Relaxed structures from a DFT study of Y in place of Zr paired with a vacancy of O at the 180° domain wall on (100) in polar orthorhombic (Pca21) ZrO2

They can include metastable forms and reference structures, such as a clean host or a free molecule. Learned potentials proposed many of the starting structures, and made any amorphous part.

The defect with the wall at one place (O127YZr63, charge +1), relaxed in r2SCAN+rVV10:
191
Lattice="5.0826 5.0604 0 -5.0826 5.0604 0 0.0006 -0.3005 42.2086" pbc="T T T"
O -1.257 3.909 0.13
O 3.826 3.91 0.131
O -3.834 6.161 0.472
O 1.249 6.162 0.47
Zr -0.171 2.448 1.179
Zr -0.171 7.509 1.179
Zr -2.678 4.807 1.482
Zr 2.404 4.807 1.481
O -1.022 5.906 2.11
O 4.061 5.907 2.111
O 1.128 3.438 2.493
O 1.128 8.498 2.493
O -1.424 3.467 2.761
O -1.424 8.527 2.761
O -3.502 5.846 3.191
O 1.58 5.846 3.19
Zr -0.168 4.811 3.812
Zr -0.168 9.871 3.812
Zr 2.382 2.422 4.117
Zr 2.382 7.483 4.117
O -0.918 1.411 4.695
O -0.918 6.472 4.695
O 1.118 3.789 5.146
O 1.118 8.849 5.146
O -1.424 3.79 5.392
O 3.659 3.79 5.392
O -3.447 6.464 5.859
O 1.636 6.464 5.858
Zr -0.168 2.421 6.446
Zr -0.167 7.481 6.446
Zr -2.706 4.788 6.756
Zr 2.377 4.788 6.756
O -0.898 5.794 7.315
O 4.185 5.794 7.315
O 1.12 3.413 7.795
O 1.12 8.473 7.795
O -1.424 3.414 8.031
O -1.424 8.474 8.031
O -3.445 5.79 8.506
O 1.638 5.79 8.506
Zr -0.164 4.772 9.08
Zr -0.164 9.832 9.08
Zr 2.373 2.408 9.391
Zr 2.373 7.469 9.391
O -0.915 1.38 9.963
O -0.915 6.44 9.963
O 1.11 3.763 10.434
O 1.11 8.823 10.433
O -1.427 3.758 10.684
O 3.655 3.758 10.683
O -3.468 6.435 11.125
O 1.615 6.435 11.125
Zr -0.171 2.377 11.721
Zr -0.171 7.438 11.721
Zr -2.724 4.768 12.024
Zr 2.358 4.768 12.024
O -0.977 5.802 12.641
O 4.105 5.802 12.64
O 1.106 3.407 13.061
O 1.107 8.467 13.06
O -1.429 3.386 13.337
O -1.43 8.446 13.336
O -3.585 5.839 13.706
O 1.497 5.839 13.706
Zr -0.15 4.738 14.363
Zr -0.15 9.798 14.361
Zr 2.36 7.426 14.65
Zr 2.359 2.366 14.65
O -1.326 6.067 15.365
O 3.757 6.066 15.364
O -3.834 3.797 15.688
O 1.248 3.798 15.692
O -1.277 3.586 15.966
O -1.277 8.645 15.963
O 1.297 1.32 16.304
O 1.299 6.38 16.305
Zr -2.39 5.018 16.986
Zr 2.695 5.017 16.985
Zr 0.117 2.648 17.276
Zr 0.115 7.707 17.273
O -1.526 1.543 17.959
O -1.528 6.603 17.961
O -3.685 3.994 18.315
O 1.399 3.997 18.325
O -1.138 3.981 18.596
O 3.944 3.982 18.587
O 0.943 1.586 19.028
O 0.939 6.645 19.032
Zr -2.391 2.613 19.61
Zr 2.695 2.614 19.61
Zr -4.944 5.006 19.913
Zr 0.139 5.003 19.921
O -1.649 6.006 20.539
O 3.427 6.001 20.533
O -3.686 3.631 20.962
O 1.398 3.625 20.988
O -1.141 3.611 21.223
O -1.139 8.664 21.202
O 0.869 0.945 21.708
O 0.876 5.991 21.717
Zr -2.409 4.971 22.241
Zr 2.686 4.973 22.239
Zr 0.134 2.626 22.567
Zr 0.128 7.669 22.553
O -1.676 1.603 23.146
O -1.683 6.651 23.16
O -3.696 3.957 23.591
O 1.401 3.98 23.667
O 3.936 3.993 23.799
O -1.149 3.992 23.871
O 0.861 1.604 24.367
O 0.817 6.662 24.412
Zr -2.414 2.607 24.87
Zr 2.689 2.594 24.86
Zr -4.973 4.981 25.159
Zr 0.142 4.931 25.251
O 3.397 6.02 25.804
O -1.65 6.007 25.885
O -3.663 3.667 26.188
O 1.381 3.466 26.338
O -1.215 8.719 26.345
O -1.159 3.573 26.522
O 0.777 0.81 27.09
O 0.879 5.785 27.07
Zr -2.452 4.891 27.547
Zr 2.682 4.942 27.515
Y 0.032 7.637 27.659
Zr 0.135 2.571 27.847
O -1.728 6.524 28.534
O 3.289 6.631 28.478
O -3.655 3.716 29.026
O 1.4 4.002 29.037
O 3.923 3.924 29.13
O -1.111 3.911 29.152
O 0.827 1.57 29.667
Zr 2.708 2.523 30.182
Zr -2.258 2.591 30.251
Zr -4.907 4.867 30.477
Zr 0.143 4.717 30.619
O -1.593 5.886 31.088
O 3.454 5.891 31.051
O -3.608 3.515 31.574
O 1.447 3.47 31.655
O -1.08 8.58 31.749
O -1.06 3.503 31.78
O 0.99 6.01 31.987
O 0.902 0.798 32.277
Zr 2.762 4.882 32.818
Zr -2.377 4.915 32.863
Zr 0.208 7.599 33.143
Zr 0.227 2.476 33.221
O -1.614 1.509 33.684
O -1.607 6.581 33.683
O -3.626 3.884 34.207
O 1.467 3.912 34.201
O -1.084 3.87 34.402
O 4.015 3.885 34.383
O 0.937 6.528 34.802
O 0.958 1.494 34.899
Zr -2.344 2.502 35.477
Zr 2.765 2.526 35.489
Zr -4.876 4.862 35.807
Zr 0.205 4.864 35.791
O -1.599 5.89 36.326
O 3.482 5.879 36.323
O -3.625 3.48 36.818
O 1.463 3.488 36.823
O -1.079 3.508 37.049
O -1.076 8.571 37.05
O 0.954 0.813 37.5
O 0.965 5.894 37.469
Zr -2.343 4.867 38.122
Zr 2.735 4.872 38.124
Zr 0.207 2.477 38.429
Zr 0.209 7.536 38.434
O -1.548 1.453 38.989
O -1.545 6.511 38.99
O -3.621 3.833 39.446
O 1.459 3.835 39.444
O -1.089 3.851 39.707
O 3.993 3.852 39.705
O 1.064 1.385 40.072
O 1.067 6.438 40.063
Zr -2.37 2.491 40.758
Zr 2.712 2.491 40.758
Zr -4.872 4.848 41.061
Zr 0.21 4.846 41.062
O -1.202 1.139 41.708
O -1.201 6.2 41.707
O 1.3 3.383 42.072
O 1.299 8.443 42.071

The defect with the wall at one place (O127YZr63, charge +1), relaxed in r2SCAN+rVV10:
191
Lattice="5.0826 5.0604 0 -5.0826 5.0604 0 0.0006 -0.3005 42.2086" pbc="T T T"
O -1.26 3.874 0.126
O 3.823 3.875 0.123
O -3.833 6.142 0.461
O 1.25 6.143 0.46
Zr -0.145 2.443 1.147
Zr -0.146 7.504 1.146
Zr -2.651 4.815 1.435
Zr 2.432 4.816 1.432
O -1.005 5.916 2.116
O 4.075 5.92 2.121
O 1.151 3.467 2.476
O 1.152 8.524 2.48
O -1.395 8.54 2.745
O -1.394 3.481 2.753
O -3.475 5.876 3.184
O 1.609 5.875 3.189
Zr -0.142 4.848 3.769
Zr -0.143 9.905 3.768
Zr 2.411 2.458 4.072
Zr 2.415 7.514 4.077
O -0.877 1.453 4.697
O -0.88 6.52 4.685
O 1.154 3.833 5.129
O 1.155 8.893 5.137
O -1.389 3.839 5.377
O 3.69 3.857 5.363
O -3.405 6.518 5.861
O 1.682 6.527 5.872
Zr -0.121 2.487 6.401
Zr -0.13 7.544 6.398
Zr -2.66 4.836 6.713
Zr 2.42 4.848 6.715
O -0.86 0.81 7.318
O -0.833 5.836 7.274
O 1.158 3.505 7.77
O 1.157 8.548 7.804
O -1.389 3.477 8.034
O -1.382 8.521 7.962
O -3.393 5.87 8.494
O 1.721 5.873 8.572
Zr -0.128 4.874 9.036
Zr -0.112 9.921 9.003
Zr 2.417 2.487 9.318
Zr 2.444 7.577 9.405
O -0.909 6.502 9.893
O -0.779 1.52 9.99
O -3.876 3.938 10.45
O 1.147 3.854 10.413
O 3.686 3.927 10.498
O -1.368 3.879 10.706
O -3.336 6.646 11.233
O 1.815 6.579 11.29
Zr -0.102 2.546 11.709
Y -0.139 7.567 11.709
Zr 2.515 4.823 11.827
Zr -2.676 4.889 12.023
O -0.923 0.87 12.628
O -0.912 5.817 12.703
O 1.134 3.89 13.131
O -1.405 3.467 13.339
O 3.621 3.604 13.319
O 1.168 8.599 13.257
O -3.52 6.015 13.789
Zr -0.316 4.874 14.413
Zr 4.882 4.955 14.359
Zr 2.345 2.607 14.659
Zr -2.708 2.744 14.798
O -0.948 6.643 15.216
O -0.978 1.567 15.262
O 1.05 3.932 15.727
O -4.013 4.009 15.833
O 3.606 3.946 15.94
O -1.503 3.963 15.95
O 1.518 6.512 16.166
O 1.624 1.603 16.457
Zr -0.182 2.55 17.036
Zr -0.241 7.648 16.998
Zr 2.316 4.928 17.316
Zr -2.788 4.985 17.398
O -0.949 0.883 17.855
O -0.941 5.953 17.852
O 1.065 3.583 18.375
O 1.055 8.611 18.382
O -1.476 3.591 18.569
O 3.589 3.581 18.558
O 1.597 5.993 18.986
O -3.508 5.968 19.083
Zr -0.215 4.963 19.646
Zr 4.841 4.94 19.663
Zr 2.322 2.6 19.985
Zr 2.323 7.659 19.971
O -0.941 1.587 20.489
O -0.937 6.658 20.483
O -4.017 3.984 21.003
O 1.071 3.99 20.993
O -1.475 3.966 21.206
O 3.604 3.962 21.21
O 1.603 1.606 21.702
O 1.592 6.647 21.672
Zr -0.211 2.615 22.29
Zr -0.207 7.672 22.293
Zr -2.753 4.974 22.604
Zr 2.328 4.976 22.609
O -0.948 0.934 23.135
O -0.944 5.991 23.134
O 1.071 3.61 23.627
O 1.074 8.666 23.627
O -1.466 3.625 23.861
O 3.617 3.625 23.862
O -3.498 6.002 24.306
O 1.582 6.008 24.299
Zr -0.204 4.997 24.93
Zr 4.881 4.998 24.93
Zr -2.752 2.609 25.237
Zr 2.33 2.607 25.236
O -0.997 1.584 25.807
O -0.997 6.645 25.807
O -3.999 3.979 26.25
O 1.084 3.979 26.248
O -1.453 3.992 26.517
O 3.63 3.991 26.518
O 1.474 1.537 26.88
O 1.474 6.596 26.878
Zr -0.165 2.647 27.569
Zr -0.165 7.707 27.569
Zr -2.742 5.014 27.862
Zr 2.341 5.014 27.861
O -1.342 1.314 28.528
O -1.342 6.374 28.528
O 1.237 3.574 28.876
O 1.237 8.634 28.876
O -1.287 3.791 29.15
O 3.796 3.791 29.15
O -3.793 6.057 29.476
O 1.29 6.057 29.476
Zr -2.389 2.352 30.196
Zr -2.389 7.413 30.196
Zr -4.959 4.721 30.486
Zr 0.124 4.721 30.486
O -1.52 5.828 31.13
O 3.563 5.828 31.13
O 1.405 3.371 31.504
O 1.405 8.431 31.504
O -1.13 3.394 31.782
O -1.13 8.454 31.782
O 0.962 0.728 32.192
O 0.962 5.788 32.192
Zr -2.377 4.756 32.823
Zr 2.706 4.756 32.823
Zr 0.158 2.361 33.123
Zr 0.158 7.422 33.124
O -1.617 6.412 33.717
O 3.465 6.412 33.717
O -3.667 3.741 34.152
O 1.416 3.741 34.152
O -1.122 3.742 34.412
O 3.961 3.742 34.412
O 0.922 1.356 34.859
O 0.923 6.417 34.859
Zr -2.379 2.39 35.458
Zr -2.379 7.451 35.458
Zr -4.918 4.755 35.76
Zr 0.164 4.755 35.76
O -1.615 5.79 36.345
O 3.468 5.79 36.345
O -3.657 3.404 36.798
O 1.426 3.404 36.798
O -1.118 3.407 37.06
O -1.118 8.467 37.06
O 0.936 0.735 37.486
O 0.936 5.796 37.486
Zr -2.371 4.788 38.095
Zr 2.711 4.788 38.095
Zr 0.182 2.393 38.394
Zr 0.182 7.453 38.394
O -1.556 1.356 39.016
O -1.556 6.416 39.015
O -3.648 3.751 39.428
O 1.434 3.752 39.427
O -1.113 3.774 39.71
O 3.97 3.774 39.708
O 1.051 1.317 40.07
O 1.051 6.377 40.07
Zr -2.389 2.421 40.734
Zr 2.694 2.421 40.733
Zr -4.898 4.794 41.019
Zr 0.184 4.795 41.019
O -1.211 1.093 41.734
O -1.211 6.154 41.733
O 1.297 3.364 42.056
O 1.297 8.425 42.058

The defect with the wall at one place (O127YZr63, charge +1), relaxed in r2SCAN+rVV10:
191
Lattice="5.0826 5.0604 0 -5.0826 5.0604 0 0.0006 -0.3005 42.2086" pbc="T T T"
O -1.271 3.911 0.13
O 3.811 3.911 0.13
O -3.85 6.161 0.477
O 1.233 6.161 0.477
Zr -0.186 2.448 1.168
Zr -0.185 7.509 1.168
Zr -2.691 4.806 1.471
Zr 2.392 4.806 1.471
O -1.037 5.909 2.115
O 4.045 5.909 2.115
O 1.115 3.439 2.492
O 1.115 8.499 2.492
O -1.437 3.466 2.76
O -1.437 8.527 2.76
O -3.515 5.845 3.196
O 1.567 5.845 3.196
Zr -0.181 4.813 3.801
Zr -0.182 9.873 3.801
Zr 2.369 2.423 4.106
Zr 2.369 7.483 4.106
O -0.932 1.411 4.698
O -0.933 6.471 4.698
O 1.104 3.788 5.146
O 1.104 8.848 5.145
O -1.438 3.791 5.391
O 3.645 3.792 5.39
O -3.459 6.466 5.862
O 1.624 6.466 5.862
Zr -0.181 2.42 6.434
Zr -0.181 7.481 6.434
Zr -2.719 4.787 6.744
Zr 2.363 4.787 6.744
O -0.91 5.794 7.317
O 4.171 5.794 7.317
O 1.105 3.414 7.795
O 1.106 8.474 7.794
O -1.438 3.412 8.029
O -1.438 8.471 8.027
O -3.456 5.788 8.509
O 1.626 5.787 8.509
Zr -0.177 4.772 9.068
Zr -0.177 9.832 9.067
Zr 2.358 2.41 9.379
Zr 2.36 7.469 9.38
O -0.926 1.381 9.964
O -0.929 6.439 9.964
O 1.095 3.761 10.435
O 1.096 8.821 10.43
O -1.441 3.759 10.681
O 3.641 3.762 10.677
O -3.478 6.437 11.129
O 1.604 6.435 11.128
Zr -0.184 2.377 11.708
Zr -0.185 7.437 11.706
Zr -2.735 4.769 12.012
Zr 2.345 4.766 12.013
O -0.983 5.798 12.642
O 4.094 5.801 12.639
O 1.094 3.405 13.066
O 1.097 8.465 13.052
O -1.439 3.383 13.335
O -1.442 8.439 13.324
O -3.589 5.836 13.712
O 1.489 5.836 13.715
Zr -0.16 9.791 14.34
Zr -0.162 4.737 14.351
Zr 2.349 2.369 14.643
Zr 2.355 7.425 14.638
O -1.324 6.072 15.371
O 3.756 6.062 15.363
O -3.839 3.801 15.67
O 1.246 3.811 15.702
O -1.281 8.635 15.943
O -1.279 3.583 15.97
O 1.299 1.339 16.317
O 1.314 6.392 16.324
Zr -2.398 5.021 16.974
Zr 2.708 5.02 16.967
Zr 0.119 2.671 17.281
Zr 0.108 7.705 17.256
O -1.506 1.539 17.972
O -1.528 6.594 17.979
O -3.695 3.992 18.274
O 1.404 4.017 18.354
O 3.947 3.999 18.535
O -1.142 3.998 18.614
O 0.961 1.599 19.037
O 0.913 6.657 19.083
Zr -2.404 2.633 19.597
Zr 2.709 2.623 19.583
Zr 0.108 -0.019 19.867
Zr 0.146 4.983 19.965
O 3.462 6.097 20.576
O -1.595 6.079 20.651
O -3.665 3.716 20.886
O 1.373 3.51 21.037
O 3.866 3.715 21.072
O -1.161 3.632 21.261
O 0.818 0.868 21.795
O 0.921 5.849 21.758
Zr 2.689 4.98 22.242
Zr -2.45 4.933 22.28
Y 0.027 7.672 22.37
Zr 0.128 2.607 22.562
O 3.308 6.659 23.216
O -1.683 6.538 23.287
O -3.656 3.744 23.742
O 1.393 4.038 23.75
O -1.114 3.937 23.886
O 3.921 3.958 23.853
O 0.847 1.593 24.378
Zr 2.712 2.555 24.907
Zr -2.261 2.622 24.98
Zr -4.906 4.901 25.199
Zr 0.137 4.755 25.343
O -1.597 5.918 25.824
O 3.459 5.923 25.778
O -3.611 3.552 26.299
O 1.444 3.507 26.375
O -1.061 3.535 26.505
O -1.081 8.61 26.47
O 0.99 6.047 26.71
O 0.896 0.832 27.004
Zr 2.762 4.913 27.541
Zr -2.378 4.947 27.59
Zr 0.224 2.511 27.945
Zr 0.205 7.634 27.869
O -1.625 1.548 28.402
O -1.618 6.622 28.405
O -3.628 3.916 28.938
O 1.466 3.944 28.929
O -1.084 3.908 29.119
O 4.015 3.923 29.099
O 0.921 6.565 29.538
O 0.94 1.532 29.636
Zr -2.344 2.535 30.196
Zr 2.763 2.558 30.208
Zr -4.882 4.894 30.537
Zr 0.2 4.896 30.52
O -1.628 5.903 31.032
O 3.452 5.892 31.029
O -3.628 3.504 31.552
O 1.46 3.512 31.556
O -1.081 3.526 31.751
O -1.077 8.589 31.751
O 0.92 5.902 32.233
O 0.91 0.824 32.261
Zr -2.344 4.881 32.835
Zr 2.734 4.885 32.837
Zr 0.194 2.521 33.157
Zr 0.197 7.58 33.163
O -1.633 1.519 33.67
O -1.629 6.576 33.671
O -3.626 3.893 34.187
O 1.454 3.896 34.185
O -1.088 3.88 34.396
O 3.994 3.88 34.395
O 0.912 1.511 34.886
O 0.916 6.565 34.879
Zr -2.348 2.513 35.474
Zr 2.733 2.512 35.474
Zr -4.888 4.875 35.787
Zr 0.194 4.872 35.788
O -1.619 5.883 36.323
O 3.463 5.883 36.322
O -3.632 3.496 36.815
O 1.451 3.496 36.816
O -1.089 3.509 37.05
O -1.09 8.57 37.049
O 0.941 0.822 37.497
O 0.942 5.883 37.495
Zr -2.358 4.87 38.113
Zr 2.725 4.87 38.113
Zr 0.194 2.48 38.421
Zr 0.194 7.541 38.42
O -1.56 1.455 38.991
O -1.56 6.515 38.991
O -3.634 3.834 39.443
O 1.449 3.834 39.443
O -1.102 3.855 39.706
O 3.98 3.855 39.706
O 1.05 1.386 40.075
O 1.05 6.447 40.075
Zr -2.382 2.492 40.747
Zr 2.7 2.492 40.747
Zr -4.885 4.848 41.051
Zr 0.198 4.848 41.051
O -1.218 1.138 41.711
O -1.218 6.199 41.712
O 1.286 3.385 42.07
O 1.286 8.446 42.07

The defect with the wall at one place (O127YZr63, charge +1), relaxed in r2SCAN+rVV10:
191
Lattice="5.0826 5.0604 0 -5.0826 5.0604 0 0.0006 -0.3005 42.2086" pbc="T T T"
O -1.281 3.898 0.132
O 3.801 3.898 0.132
O -3.854 6.167 0.457
O 1.229 6.168 0.457
Zr -0.168 2.468 1.171
Zr -0.168 7.529 1.171
Zr -2.677 4.84 1.46
Zr 2.405 4.84 1.46
O -1.03 5.942 2.117
O 4.053 5.942 2.117
O 1.126 3.488 2.485
O 1.127 8.549 2.485
O -1.42 3.509 2.763
O -1.42 8.569 2.763
O -3.502 5.904 3.185
O 1.58 5.904 3.185
Zr -0.167 4.871 3.799
Zr 4.916 4.871 3.799
Zr 2.388 2.479 4.104
Zr 2.388 7.54 4.104
O -0.906 1.479 4.7
O -0.907 6.539 4.7
O 1.131 3.861 5.142
O 1.131 8.922 5.142
O -1.414 3.866 5.391
O 3.669 3.867 5.391
O -3.434 6.545 5.867
O 1.649 6.545 5.867
Zr -0.149 2.513 6.435
Zr -0.149 7.574 6.434
Zr -2.684 4.874 6.748
Zr 2.399 4.874 6.747
O -0.876 0.829 7.318
O -0.875 5.889 7.318
O 1.137 3.518 7.8
O 1.137 8.578 7.799
O -1.402 3.515 8.03
O -1.402 8.575 8.028
O -3.406 5.895 8.522
O 1.676 5.895 8.522
Zr -0.141 4.894 9.069
Zr 4.941 4.893 9.069
Zr 2.401 2.525 9.386
Zr 2.401 7.585 9.387
O -0.861 1.523 9.959
O -0.864 6.582 9.959
O -3.938 3.901 10.441
O 1.144 3.9 10.443
O -1.397 3.903 10.674
O 3.685 3.906 10.669
O -3.407 6.59 11.164
O 1.676 6.589 11.162
Zr -0.131 2.544 11.708
Zr -0.132 7.605 11.707
Zr -2.675 4.907 12.024
Zr 2.405 4.905 12.021
O -0.881 0.876 12.616
O -0.874 5.934 12.617
O 1.146 3.554 13.081
O 1.148 8.614 13.075
O -1.387 3.553 13.332
O -1.389 8.605 13.319
O -3.425 5.941 13.786
O 1.659 5.937 13.787
Zr 4.952 4.93 14.345
Zr -0.127 4.931 14.354
Zr 2.4 2.552 14.658
Zr 2.409 7.607 14.66
O -0.92 1.503 15.316
O -0.938 6.553 15.318
O -3.92 3.918 15.689
O 1.157 3.914 15.709
O -1.371 3.919 15.995
O 3.704 3.93 15.957
O 1.581 1.506 16.393
O 1.575 6.563 16.379
Zr -0.103 2.573 17.015
Zr -0.107 7.65 16.987
Zr -2.645 4.96 17.285
Zr 2.423 4.961 17.281
O -1.191 1.202 18.09
O -1.182 6.27 18.105
O 1.271 3.554 18.338
O 1.274 8.614 18.284
O -1.261 3.724 18.64
O 3.838 3.738 18.557
O -3.652 5.994 18.967
O 1.437 5.973 18.968
Zr -2.364 7.418 19.622
Zr -2.384 2.346 19.663
Zr 0.122 9.829 19.842
Zr 0.113 4.738 19.913
O -1.415 5.99 20.802
O 3.837 6.1 20.797
O 1.394 8.478 20.86
O 1.287 3.226 20.967
O -1.255 8.625 21.092
O -1.191 3.527 21.306
O 1.096 5.732 21.529
O -4.054 5.699 21.724
Zr 2.595 4.685 22.28
Y 0.006 7.397 22.328
Zr -0.072 2.181 22.432
Zr -2.413 4.726 22.394
O 3.235 6.313 23.296
O -1.305 6.071 23.522
O 1.3 3.847 23.693
O 1.384 8.55 23.738
O -1.222 8.708 23.849
O -1.168 3.506 23.926
O 0.947 1.262 24.232
Zr -2.441 7.397 24.915
Zr -2.377 2.34 25.062
Zr -0.024 4.606 25.236
Zr 0.143 9.724 25.178
O 3.509 5.713 25.8
O -1.711 5.727 25.904
O 1.351 3.348 26.295
O 1.396 8.459 26.317
O -1.154 3.369 26.51
O 0.986 5.931 26.55
O -1.162 8.39 26.463
O 0.849 0.679 26.96
Zr 2.688 4.719 27.506
Zr -2.453 4.771 27.615
Zr 0.143 2.333 27.895
Zr 0.141 7.436 27.852
O -1.645 6.432 28.427
O 3.38 6.426 28.377
O -3.716 3.727 28.934
O 1.385 3.761 28.88
O -1.158 3.724 29.126
O 3.941 3.756 29.078
O 0.882 6.365 29.493
O 0.893 1.351 29.594
Zr -2.415 2.367 30.184
Zr -2.391 7.461 30.189
Zr -4.947 4.735 30.518
Zr 0.127 4.732 30.505
O 3.403 5.744 31.017
O -1.68 5.76 31.028
O 1.395 3.372 31.532
O 1.393 8.42 31.538
O -1.147 3.383 31.75
O -1.143 8.444 31.74
O 0.854 0.691 32.239
O 0.866 5.772 32.206
Zr -2.4 4.756 32.824
Zr 2.679 4.759 32.823
Zr 0.139 2.389 33.144
Zr 0.142 7.449 33.148
O -1.679 6.45 33.665
O 3.398 6.452 33.661
O -3.682 3.774 34.173
O 1.398 3.777 34.166
O -1.139 3.762 34.392
O 3.944 3.764 34.387
O 0.871 1.397 34.872
O 0.874 6.451 34.863
Zr -2.401 2.413 35.466
Zr -2.402 7.473 35.464
Zr -4.937 4.772 35.778
Zr 0.144 4.771 35.779
O -1.656 5.797 36.318
O 3.426 5.796 36.317
O -3.674 3.411 36.805
O 1.409 3.412 36.804
O -1.136 3.425 37.05
O -1.136 8.485 37.048
O 0.901 0.745 37.486
O 0.902 5.807 37.484
Zr -2.394 4.804 38.109
Zr 2.689 4.803 38.107
Zr 0.161 2.411 38.414
Zr 0.161 7.472 38.414
O -1.588 1.382 38.998
O -1.588 6.443 38.998
O -3.669 3.778 39.432
O 1.413 3.778 39.431
O -1.132 3.794 39.708
O 3.951 3.794 39.708
O 1.028 1.339 40.066
O 1.027 6.399 40.065
Zr -2.414 2.446 40.753
Zr 2.669 2.446 40.752
Zr -4.919 4.817 41.042
Zr 0.163 4.817 41.041
O -1.229 1.121 41.725
O -1.229 6.181 41.725
O 1.277 3.386 42.063
O 1.277 8.446 42.063

The defect with the wall at one place (O127YZr63, charge +1), relaxed in r2SCAN+rVV10:
191
Lattice="5.0826 5.0604 0 -5.0826 5.0604 0 0.0006 -0.3005 42.2086" pbc="T T T"
O -1.313 3.864 0.128
O 3.77 3.864 0.128
O -3.88 6.128 0.454
O 1.203 6.128 0.454
Zr -0.203 2.422 1.169
Zr -0.203 7.482 1.169
Zr -2.705 4.79 1.464
Zr 2.377 4.79 1.464
O -1.046 5.881 2.116
O 4.036 5.881 2.116
O 1.112 3.416 2.481
O 1.112 8.476 2.481
O -1.438 3.445 2.756
O -1.438 8.505 2.756
O -3.515 5.828 3.187
O 1.568 5.828 3.187
Zr -0.17 4.783 3.801
Zr -0.171 9.843 3.801
Zr 2.392 2.394 4.106
Zr 2.392 7.454 4.106
O -0.903 1.39 4.698
O -0.903 6.45 4.698
O 1.136 3.767 5.139
O 1.136 8.827 5.14
O -1.404 3.769 5.386
O 3.679 3.769 5.386
O -3.415 6.444 5.868
O 1.668 6.445 5.868
Zr -0.135 2.405 6.436
Zr -0.135 7.466 6.436
Zr -2.664 4.77 6.751
Zr 2.418 4.77 6.751
O -0.841 5.767 7.313
O 4.241 5.767 7.314
O 1.167 3.394 7.798
O 1.167 8.454 7.799
O -1.375 3.392 8.02
O -1.375 8.452 8.018
O -3.367 5.765 8.528
O 1.716 5.765 8.528
Zr -0.102 4.753 9.07
Zr -0.102 9.813 9.069
Zr 2.447 2.392 9.391
Zr 2.448 7.452 9.392
O -0.804 1.39 9.947
O -0.804 6.451 9.947
O 1.191 3.757 10.447
O 1.191 8.818 10.448
O -1.347 3.759 10.658
O 3.735 3.761 10.655
O -3.33 6.445 11.176
O 1.754 6.446 11.177
Zr -0.076 2.385 11.705
Zr -0.077 7.446 11.705
Zr -2.611 4.747 12.029
Zr 2.471 4.748 12.027
O -0.773 0.681 12.589
O -0.769 5.739 12.584
O 1.217 3.372 13.088
O 1.218 8.429 13.093
O -1.323 3.368 13.3
O -1.323 8.426 13.289
O -3.303 5.736 13.819
O 1.781 5.736 13.825
Zr -0.048 4.733 14.341
Zr -0.049 9.79 14.339
Zr -2.586 7.435 14.661
Zr 2.5 7.433 14.666
O -0.745 1.371 15.231
O -0.749 6.436 15.222
O -3.841 3.737 15.738
O 1.24 3.736 15.726
O -1.295 3.732 15.947
O 3.782 3.754 15.925
O -3.278 6.422 16.458
O 1.811 6.432 16.473
Zr -0.019 2.365 16.974
Zr -0.028 7.422 16.975
Zr -2.561 4.718 17.305
Zr 2.52 4.733 17.297
O -0.74 0.678 17.887
O -0.707 5.701 17.851
O 1.266 3.371 18.346
O 1.267 8.403 18.39
O -1.271 8.389 18.524
O -1.282 3.347 18.628
O -3.283 5.726 19.072
O 1.852 5.723 19.177
Zr 0 4.711 19.631
Zr 0 9.773 19.585
Zr -2.548 7.409 19.882
Zr -2.505 2.368 20.006
O -0.786 6.33 20.488
O -0.65 1.37 20.578
O 1.261 3.668 20.989
O -3.754 3.781 21.027
O 3.799 3.764 21.067
O -1.229 3.708 21.355
O -3.151 6.469 21.763
O 1.905 6.425 21.902
Y -0.042 7.399 22.28
Zr 0.075 2.297 22.359
Zr 2.612 4.664 22.416
Zr -2.534 4.719 22.587
O 4.252 5.69 23.148
O -0.86 5.72 23.478
O 1.217 3.795 23.707
O 1.271 8.539 23.799
O -1.341 8.432 23.892
O -1.274 3.206 23.976
O -3.735 6.087 24.158
Zr 5.002 4.821 24.983
Zr 2.447 2.42 25.094
Zr -0.225 4.673 25.133
Zr 2.404 7.503 25.256
O 3.223 5.716 25.586
O -1.742 5.838 25.933
O 1.178 3.501 26.322
O 1.186 8.659 26.366
O -1.365 3.469 26.533
O 0.885 6.103 26.492
O -1.317 8.552 26.522
O 0.714 0.912 26.803
Zr 2.521 4.831 27.506
Zr -2.642 4.91 27.608
Zr -0.017 7.549 27.839
Zr 0 2.469 27.893
O 3.246 6.533 28.307
O -1.803 6.552 28.418
O -3.858 3.828 28.933
O 1.254 3.865 28.889
O -1.303 3.832 29.127
O 3.8 3.854 29.106
O 0.767 1.421 29.54
O 0.754 6.454 29.47
Zr -2.549 2.457 30.172
Zr 2.566 2.489 30.193
Zr 0.002 4.824 30.505
Zr 0.011 9.879 30.517
O 3.282 5.839 30.997
O -1.794 5.85 31.025
O 1.27 3.448 31.526
O 1.275 8.492 31.532
O -1.264 3.464 31.748
O -1.26 8.53 31.748
O 0.752 0.771 32.22
O 0.758 5.846 32.197
Zr -2.511 4.822 32.824
Zr 2.564 4.829 32.823
Zr 0.032 2.459 33.143
Zr 0.035 7.518 33.152
O -1.774 6.504 33.661
O 3.303 6.508 33.653
O -3.78 3.829 34.17
O 1.302 3.83 34.163
O -1.237 3.813 34.392
O 3.844 3.815 34.391
O 0.776 1.444 34.859
O 0.782 6.497 34.853
Zr -2.487 2.448 35.468
Zr 2.594 2.447 35.466
Zr -5.021 4.812 35.779
Zr 0.061 4.811 35.781
O -1.737 5.832 36.314
O 3.345 5.831 36.312
O 1.328 3.442 36.802
O 1.328 8.501 36.803
O -1.21 3.454 37.05
O -1.211 8.515 37.05
O 0.835 0.77 37.476
O 0.835 5.832 37.474
Zr -2.466 4.821 38.113
Zr 2.617 4.821 38.112
Zr 0.096 2.429 38.416
Zr 0.096 7.49 38.416
O -1.642 1.39 38.989
O -1.642 6.45 38.99
O -3.721 3.774 39.434
O 1.361 3.774 39.434
O -1.187 3.797 39.709
O 3.896 3.797 39.709
O 0.978 1.329 40.055
O 0.978 6.389 40.055
Zr -2.455 2.427 40.753
Zr 2.628 2.428 40.753
Zr -4.953 4.796 41.047
Zr 0.13 4.796 41.047
O -1.268 1.095 41.718
O -1.268 6.155 41.718
O 1.24 3.352 42.062
O 1.24 8.412 42.063
